Relaxed structures from a DFT study of these cases:
- an O vacancy with 2 N in place of 2 O beside it near the interface of amorphous Al2O3 on amorphous InGaZnO4
- an O vacancy near the interface of amorphous Al2O3 on amorphous InGaZnO4

They can include metastable forms and reference structures, such as a clean host or a free molecule. Learned potentials proposed many of the starting structures, and made any amorphous part.

A periodic cell (Al52Ga20In20N2O155Zn20), relaxed in HSE06:
269
Lattice="11 0 0 0 11 0 0 0 25.6374" pbc="T T T"
O 7.57 9.453 0.208
O 0.264 9.894 0.203
Ga 8.297 3.737 0.29
In 2.568 3.936 0.479
Zn 6.92 0.222 0.65
O 5.68 7.165 0.606
Zn 3.543 0.546 0.685
Ga 5.674 5.289 1.045
In 9.408 9.066 1.014
O 8.965 5.31 1.065
In 10.94 6.114 1.135
In 3.561 7.5 1.065
O 1.375 7.7 1.105
O 5.821 3.217 1.161
O 3.823 5.376 1.276
O 3.042 2.211 1.645
O 9.081 2.662 1.586
Zn 10.985 2.869 1.598
O 3.353 9.801 1.58
O 0.395 0.944 1.696
Zn 1.476 9.653 1.792
O 0.927 4.447 2.166
O 5.814 0.291 2.309
O 8.814 10.558 2.433
O 9.654 7.516 2.471
Ga 5.812 2.107 2.56
O 6.373 5.536 2.827
Zn 8.444 5.78 2.938
O 4.294 7.668 3.042
Ga 10.38 0.267 3.051
Ga 2.814 2.019 3.441
Zn 8.868 2.846 3.499
O 0.433 9.722 3.452
In 4.247 9.86 3.484
O 1.097 6.706 3.654
O 7.177 2.054 3.791
O 4.588 2.66 3.873
Zn 4.989 4.657 3.927
Ga 1.357 4.872 3.941
Ga 10.779 7.968 3.861
O 2.884 0.351 4.12
In 7.357 10.908 4.056
O 9.379 4.54 4.204
In 6.027 7.306 4.225
Zn 2.9 7.109 4.261
O 6.056 9.347 4.315
O 10.157 1.452 4.43
O 1.648 3.022 4.413
O 3.232 5.174 4.579
O 7.877 6.803 4.98
O 2.989 8.847 5.06
Zn 1.595 10.172 5.064
Ga 5.635 2.392 5.493
O 6.215 4.158 5.493
O 8.698 10.122 5.459
O 10.577 8.146 5.625
Zn 0.052 3.068 5.674
O 6.407 0.815 5.839
O 0.86 4.979 5.854
In 8.398 4.898 5.983
O 5.033 6.872 6.057
In 9.753 0.605 6.393
In 2.722 4.085 6.387
In 8.648 8.215 6.428
O 4.083 2.476 6.632
O 9.393 2.807 6.72
Zn 0.344 6.663 6.662
O 0.804 10.806 6.735
In 3.768 8.274 6.937
Zn 5.68 5.339 7.027
Zn 2.638 0.969 7.193
O 1.356 2.65 7.233
O 4.1 10.421 7.236
O 9.476 6.311 7.283
O 1.723 7.789 7.447
In 6.385 10.832 7.595
O 7.179 8.856 7.756
O 7.345 4.669 7.857
Ga 0.938 9.372 8.031
O 8.498 0.534 8.078
O 4.09 4.694 8.058
In 8.087 2.666 8.457
O 6.13 1.974 8.584
Ga 4.443 2.718 8.576
O 10.2 9.156 8.723
O 4.419 8.254 8.925
In 0.356 3.108 8.995
Zn 8.723 5.593 8.95
O 3.286 1.339 9.068
Ga 3.907 10.149 9.104
O 9.486 3.846 9.543
N 2.069 9.832 9.454
In 6.452 8.236 9.595
O 5.696 10.497 9.611
O 10.998 1.238 9.734
Ga 4.307 5.317 9.846
In 9.432 10.957 9.905
O 1.824 4.019 10.068
O 8.406 7.087 10.143
Zn 1.738 0.531 10.215
Ga 10.018 8 10.2
O 4.536 3.509 10.346
O 5.803 6.294 10.337
Zn 2.205 8.178 10.449
Zn 6.179 1.198 10.516
O 8.115 1.525 10.54
O 0.509 7.076 10.631
O 3.182 6.411 10.828
Ga 2.975 3.066 11.273
O 9.691 9.447 11.36
In 1.264 5.391 11.636
Ga 4.581 7.465 11.678
O 6.104 8.684 11.653
O 2.217 1.497 11.792
In 9.154 2.825 11.752
Zn 7.449 6.244 11.816
N 3.401 8.946 12.033
O 5.297 1.126 12.216
O 10.909 3.772 12.159
O 8.071 4.527 12.381
Zn 4.926 10.22 12.401
O 2.922 4.323 12.59
O 10.168 1.184 12.877
O 5.505 6.609 13.046
Ga 0.987 1.339 13.137
Ga 9.658 8.894 13.126
O 8.245 7.674 13.231
Ga 2.155 9.205 13.333
Zn 4.431 4.964 13.49
O 0.493 8.281 13.494
Ga 5.944 1.999 13.662
O 0.648 5.603 13.698
Ga 6.508 8.165 13.703
O 7.8 2.195 13.785
Al 10.985 4.013 13.92
O 5.869 3.8 13.975
O 1.559 10.812 14.005
Al 7.729 4.087 14.061
O 6.122 9.956 14.099
O 1.032 2.678 14.36
O 9.479 9.915 14.624
Al 0.604 6.979 14.704
In 9.279 1.034 14.814
O 9.46 3.897 14.84
O 7.432 5.564 15.102
O 3.045 9.061 15.051
O 5.307 1.397 15.339
O 4.101 5.734 15.399
O 5.671 7.599 15.483
Al 6.14 10.836 15.629
O 2.006 6.767 15.696
O 10.181 7.2 15.667
Al 3.707 7.518 15.662
Al 1.982 10.384 15.738
O 3.078 3.402 15.886
Al 5.817 5.718 15.907
Al 1.393 2.533 16.122
Al 2.46 5.044 16.14
Al 8.612 6.468 16.115
Al 9.816 8.949 16.078
O 7.767 0.277 16.206
O 2.231 0.994 16.321
O 10.518 1.88 16.406
Al 4.605 2.72 16.41
O 0.698 4.271 16.396
O 8.195 8.227 16.438
O 0.463 9.621 16.401
Al 9.825 3.569 16.68
O 5.732 4.086 16.782
O 5.499 9.759 16.871
Al 6.529 8.23 17.011
O 8.056 2.777 17.229
O 8.918 5.111 17.236
O 6.674 6.355 17.448
O 3.911 7.68 17.459
Al 7.272 4.293 17.643
O 2.709 10.126 17.645
Al 7.876 1.119 17.763
O 4.304 1.889 17.927
O 2.563 5.242 17.904
Al 4.192 9.339 17.956
O 1.525 2.532 18.11
Al 0.945 9.557 18.119
Al 2.626 1.045 18.157
O 10.28 3.466 18.531
Al 1.102 4.311 18.511
Al 2.701 6.865 18.478
O 1.35 7.939 18.624
O 10.166 9.069 18.594
O 6.494 0.509 18.689
O 9.322 0.777 18.731
Al 10.881 1.774 18.709
O 6.728 8.481 18.779
O 0.868 0.177 18.857
O 0.082 5.74 18.869
Al 9.441 5.014 19.234
Al 7.194 6.755 19.197
Al 10.66 7.412 19.31
O 7.452 4.695 19.363
O 8.922 6.803 19.386
Al 5.115 1.475 19.484
O 4.545 9.332 19.7
Al 9.464 10.289 19.673
Al 6.379 9.956 19.849
O 3.35 0.832 19.878
O 3.454 6.737 20.047
O 1.832 4.259 20.318
O 5.94 6.361 20.389
O 0.431 1.878 20.486
O 5.964 2.775 20.463
O 7.99 10.176 20.547
Al 0.959 0.167 20.748
Al 6.14 4.59 20.799
Al 4.857 7.739 20.818
O 5.565 0.334 20.915
O 2.047 9.733 20.858
O 9.77 4.676 20.957
O 0.105 7.434 21.025
Al 3.737 10.435 20.991
Al 2.925 5.432 21.091
O 10.429 10.347 21.101
Al 1.291 3.008 21.448
O 6.215 8.765 21.493
O 4.358 4.532 21.642
Al 6.59 1.644 21.82
Al 0.062 5.744 21.826
Al 1.657 8.145 21.79
O 3.611 8.293 22.034
O 8.249 2.325 22.241
O 1.829 6.267 22.191
Al 7.596 9.61 22.17
O 7.173 4.828 22.307
Al 8.854 4.176 22.392
O 2.672 2.432 22.477
O 0.991 0.425 22.557
O 0.458 3.974 22.634
O 3.854 10.937 22.775
Al 4.129 3.325 22.909
Al 10.599 10.213 22.887
O 6.998 0.098 23.032
O 9.059 9.054 23.005
O 5.596 2.364 23.128
O 9.778 5.906 23.094
Al 2.451 0.849 23.315
O 0.756 8.827 23.275
O 5.032 6.463 23.539
Al 4.145 7.924 23.648
Al 6.565 5.75 23.698
Al 5.345 10.842 23.739
Al 9.277 7.432 23.755
Al 8.68 1.698 23.858
O 9.975 0.513 24.176
O 9.305 3.519 24.183
O 7.575 7.148 24.179
Al 0.087 3.917 24.315
O 5.36 9.134 24.25
O 4.043 3.455 24.669
O 2.826 8.037 24.768
O 2.142 0.531 24.973
Al 5.704 2.637 25.017
Al 1.036 8.371 25.005
O 6.673 4.596 25.082
O 5.187 0.81 25.227
O 7.491 1.953 25.171
O 0.986 5.115 25.211
O 10.263 7.639 25.213
Al 6.553 8.207 25.18
O 0.568 2.554 25.31
Al 0.427 0.729 25.477

A periodic cell (Al52Ga20In20N2O155Zn20, charge +1, net moment 1 μB), relaxed in HSE06:
269
Lattice="11 0 0 0 11 0 0 0 25.6374" pbc="T T T"
O 7.589 9.461 0.227
O 0.272 9.909 0.242
Ga 8.314 3.734 0.305
In 2.599 3.945 0.493
O 5.713 7.189 0.643
Zn 6.915 0.22 0.653
Zn 3.551 0.537 0.667
Ga 5.704 5.307 1.06
O 9.007 5.303 1.078
In 10.971 6.128 1.126
In 3.59 7.513 1.063
O 1.403 7.707 1.113
In 9.418 9.07 1.051
O 5.857 3.214 1.183
O 3.854 5.385 1.307
O 3.079 2.202 1.645
O 9.078 2.669 1.631
Zn 10.986 2.886 1.62
O 3.352 9.811 1.597
O 0.403 0.96 1.739
Zn 1.476 9.639 1.825
O 0.936 4.467 2.176
O 5.826 0.277 2.33
O 9.665 7.512 2.511
O 8.824 10.548 2.505
Ga 5.813 2.092 2.571
O 6.407 5.553 2.857
Zn 8.478 5.763 2.929
Ga 10.387 0.286 3.095
O 4.315 7.69 3.062
Ga 2.837 2.005 3.436
Zn 8.839 2.841 3.531
O 0.428 9.718 3.49
In 4.277 9.869 3.482
O 1.101 6.711 3.695
O 7.153 2.037 3.849
O 4.601 2.657 3.895
Zn 5.005 4.656 3.932
Ga 10.768 7.961 3.924
Ga 1.376 4.873 3.95
In 7.386 10.893 4.133
O 2.921 0.349 4.163
In 6.059 7.321 4.246
O 9.332 4.524 4.28
Zn 2.915 7.108 4.255
O 1.657 3.014 4.376
O 6.049 9.363 4.39
O 10.127 1.453 4.502
O 3.246 5.169 4.592
Zn 1.612 10.161 5.05
O 7.9 6.881 5.061
O 2.984 8.821 5.117
Ga 5.692 2.371 5.492
O 6.231 4.16 5.508
O 8.725 10.102 5.55
Zn 0.093 2.999 5.644
O 10.614 8.117 5.703
O 6.469 0.813 5.935
O 0.865 4.939 5.872
In 8.34 5.009 6.004
O 5.062 6.84 6.07
In 2.75 4.057 6.383
In 9.775 0.573 6.502
In 8.683 8.245 6.58
O 4.142 2.455 6.659
Zn 0.342 6.601 6.703
O 0.839 10.773 6.737
In 3.829 8.252 6.937
O 9.651 2.692 7.01
Zn 5.646 5.287 7.054
Zn 2.693 0.931 7.16
O 1.458 2.574 7.177
O 4.159 10.359 7.314
O 9.471 6.293 7.367
O 1.732 7.709 7.604
In 6.361 10.76 7.675
O 7.343 4.615 7.881
O 7.127 8.78 7.895
Ga 0.897 9.383 8.006
O 8.412 0.482 8.133
O 4.062 4.69 8.075
In 8.036 2.622 8.52
Ga 4.398 2.638 8.596
O 10.128 9.119 8.602
O 6.083 1.888 8.668
In 0.228 3.022 8.815
Zn 8.737 5.524 9.011
O 4.345 8.162 8.961
O 3.291 1.185 9.077
Ga 3.862 10.095 9.189
O 10.968 1.118 9.545
N 2.023 9.677 9.521
O 9.428 3.796 9.643
Zn 2.042 7.706 9.716
In 6.334 8.133 9.743
O 5.664 10.349 9.798
Ga 4.173 5.255 9.889
In 9.357 10.968 9.945
O 1.663 3.905 9.996
Ga 9.949 7.994 10.086
Zn 1.655 0.429 10.166
O 8.305 7.083 10.162
O 4.397 3.447 10.33
O 0.284 6.832 10.355
Zn 6.13 1.177 10.556
O 8.064 1.518 10.585
O 5.52 6.301 10.607
O 2.932 6.352 10.746
Ga 2.814 2.991 11.225
O 9.688 9.415 11.291
In 1.084 5.28 11.579
O 2.128 1.393 11.728
Ga 4.298 7.405 11.74
In 9.129 2.811 11.794
N 3.438 9.184 11.929
Zn 8.02 6.383 11.988
O 5.987 8.425 12.004
O 5.222 1.209 12.224
O 10.927 3.59 12.273
O 8.133 4.59 12.404
Zn 4.993 10.306 12.448
O 2.757 4.235 12.543
O 10.069 1.049 12.824
Ga 0.884 1.318 13.061
Ga 9.789 9.058 13.11
O 8.363 7.814 13.268
Ga 2.14 9.26 13.266
O 3.939 6.915 13.442
O 0.525 8.294 13.381
Ga 5.876 2.121 13.64
Zn 4.141 4.924 13.611
O 0.368 5.645 13.555
O 7.735 2.248 13.725
Ga 6.67 8.409 13.783
O 5.816 3.95 13.889
O 1.489 10.816 13.969
Al 0.034 3.998 14.074
Al 7.726 4.106 14.055
O 6.238 10.174 14.079
O 1.004 2.552 14.349
Al 0.585 6.973 14.601
O 9.515 9.977 14.645
In 9.274 1.12 14.82
O 9.415 3.757 14.853
O 3.062 9.107 14.931
O 7.496 5.601 15.052
Al 3.739 7.434 15.241
O 5.316 1.496 15.33
O 5.795 7.608 15.286
O 2.028 6.707 15.5
O 4.169 5.667 15.578
O 10.22 7.239 15.649
Al 2.008 10.399 15.686
Al 6.172 10.964 15.652
O 3.085 3.415 15.833
Al 5.881 5.697 15.89
Al 1.423 2.523 16.085
O 0.664 4.287 16.061
Al 2.453 5.057 16.119
Al 8.646 6.509 16.113
Al 9.863 8.98 16.084
O 7.802 0.363 16.207
O 2.278 1 16.297
Al 4.613 2.776 16.42
O 8.221 8.272 16.4
O 0.513 9.631 16.373
O 10.562 1.878 16.484
Al 9.851 3.577 16.682
O 5.833 4.062 16.759
O 5.536 9.776 16.788
Al 6.54 8.247 16.943
O 8.954 5.135 17.211
O 8.133 2.793 17.281
O 3.944 7.681 17.283
O 6.711 6.397 17.387
O 2.753 10.139 17.608
Al 7.331 4.292 17.654
Al 7.915 1.142 17.792
O 4.323 1.94 17.924
O 2.478 5.252 17.868
Al 4.217 9.306 17.857
O 1.566 2.595 18.048
Al 2.655 1.062 18.13
Al 1.007 9.573 18.084
Al 2.77 6.892 18.369
O 10.355 3.519 18.512
Al 10.912 1.785 18.62
O 1.398 7.946 18.582
O 10.215 9.094 18.56
O 6.504 0.532 18.66
O 9.356 0.79 18.74
Al 1.153 4.309 18.671
O 6.732 8.503 18.722
O 0.92 0.205 18.811
O 0.125 5.753 18.93
Al 9.471 5.054 19.235
Al 7.221 6.792 19.162
O 8.955 6.843 19.337
Al 10.711 7.442 19.295
O 7.49 4.738 19.352
Al 5.135 1.51 19.473
O 4.554 9.348 19.637
Al 9.495 10.292 19.657
Al 6.389 9.971 19.808
O 3.366 0.87 19.86
O 3.498 6.728 19.963
O 0.48 1.914 20.427
O 1.902 4.239 20.355
O 5.977 6.39 20.367
O 5.997 2.805 20.458
O 8.009 10.169 20.508
Al 0.989 0.201 20.711
Al 6.172 4.624 20.804
Al 4.867 7.764 20.755
O 5.58 0.357 20.887
O 2.078 9.762 20.851
Al 3.767 10.47 20.948
O 9.781 4.709 20.958
O 0.115 7.486 21.021
Al 2.969 5.471 21.076
O 10.461 10.373 21.079
Al 1.314 2.991 21.478
O 6.213 8.794 21.456
O 4.396 4.572 21.654
Al 6.611 1.666 21.818
Al 0.07 5.782 21.816
Al 1.674 8.178 21.78
O 3.627 8.25 22.008
Al 7.608 9.621 22.137
O 8.274 2.344 22.25
O 1.838 6.285 22.154
O 7.201 4.851 22.317
Al 8.886 4.195 22.402
O 1.006 0.482 22.523
O 2.707 2.452 22.503
O 0.453 3.97 22.635
O 3.873 10.935 22.754
Al 4.158 3.359 22.921
Al 10.621 10.246 22.867
O 7.009 0.108 23.006
O 9.074 9.076 22.985
O 5.62 2.384 23.132
O 9.806 5.935 23.098
Al 2.474 0.85 23.305
O 0.783 8.871 23.278
O 5.054 6.463 23.607
Al 4.163 7.925 23.634
Al 6.595 5.76 23.718
Al 5.363 10.844 23.722
Al 9.298 7.463 23.756
Al 8.707 1.715 23.863
O 10.004 0.527 24.177
O 9.325 3.535 24.203
O 7.602 7.163 24.191
O 5.382 9.139 24.241
Al 0.114 3.917 24.325
O 4.077 3.473 24.688
O 2.848 8.059 24.766
O 2.145 0.526 24.962
Al 5.727 2.64 25.026
Al 1.057 8.403 25.009
O 6.704 4.61 25.11
O 5.204 0.808 25.221
O 7.515 1.955 25.179
O 1.024 5.115 25.213
O 10.284 7.663 25.222
Al 6.57 8.217 25.185
O 0.576 2.56 25.341
Al 0.441 0.737 25.5
